Relaxed structures: K2MgGeSe4

The outermost plane of Se on both faces of a (100) film of K2MgGeSe4 was replaced by S or Te. The film has 24 atoms in its cell. They relaxed, at the in-plane lattice that an earlier step gave it.

A (100) film of K2MgGeSe4, about 12 Å thick (on the ordered crystal's own axes), relaxed in PBEsol (VASP):
24
Lattice="7.9357 0 0 0 6.6433 0 0 0 23.5869" pbc="T T F"
Se 2.625 1.48 6.499
Se 5.311 5.163 6.499
Ge 3.968 0 7.776
Mg 3.968 3.322 7.754
K 0 0 7.922
K 0 3.322 7.869
Se 5.298 1.505 9.099
Se 2.638 5.138 9.099
Se 1.321 1.83 10.478
Se 6.615 4.813 10.478
Mg 0 0 11.793
K 3.968 0 11.793
Ge 0 3.322 11.793
K 3.968 3.322 11.793
Se 6.615 1.83 13.109
Se 1.321 4.813 13.109
Se 2.638 1.505 14.487
Se 5.298 5.138 14.487
K 0 0 15.665
K 0 3.322 15.718
Ge 3.968 0 15.81
Mg 3.968 3.322 15.832
Se 5.311 1.48 17.088
Se 2.625 5.163 17.088

A (100) film of K2MgGeSe4, about 12 Å thick (on the ordered crystal's own axes), with S for the outermost Se, relaxed in PBEsol (VASP):
24
Lattice="7.9357 0 0 0 6.6433 0 0 0 23.5861" pbc="T T F"
S 2.701 1.459 6.68
S 5.235 5.184 6.68
Ge 3.968 0 7.805
Mg 3.968 3.322 7.764
K 0 0 7.87
K 0 3.322 7.895
Se 5.328 1.505 9.102
Se 2.608 5.138 9.102
Se 1.32 1.828 10.476
Se 6.616 4.815 10.476
Mg 0 0 11.793
K 3.968 0 11.793
Ge 0 3.322 11.793
K 3.968 3.322 11.793
Se 6.616 1.828 13.11
Se 1.32 4.815 13.11
Se 2.608 1.505 14.484
Se 5.328 5.138 14.484
K 0 0 15.716
K 0 3.322 15.691
Ge 3.968 0 15.781
Mg 3.968 3.322 15.822
S 5.235 1.459 16.906
S 2.701 5.184 16.906

A (100) film of K2MgGeSe4, about 12 Å thick (on the ordered crystal's own axes), with Te for the outermost Se, relaxed in PBEsol (VASP):
24
Lattice="7.9357 0 0 0 6.6433 0 0 0 23.5861" pbc="T T F"
Te 2.512 1.505 6.17
Te 5.424 5.138 6.17
Ge 3.968 0 7.675
Mg 3.968 3.322 7.709
K 0 3.322 7.88
K 0 0 7.999
Se 5.245 1.5 9.064
Se 2.69 5.143 9.064
Se 1.33 1.829 10.488
Se 6.606 4.814 10.488
Mg 0 0 11.793
K 3.968 0 11.793
Ge 0 3.322 11.793
K 3.968 3.322 11.793
Se 6.606 1.829 13.098
Se 1.33 4.814 13.098
Se 2.69 1.5 14.522
Se 5.245 5.143 14.522
K 0 0 15.587
K 0 3.322 15.706
Ge 3.968 0 15.911
Mg 3.968 3.322 15.877
Te 5.424 1.505 17.416
Te 2.512 5.138 17.416
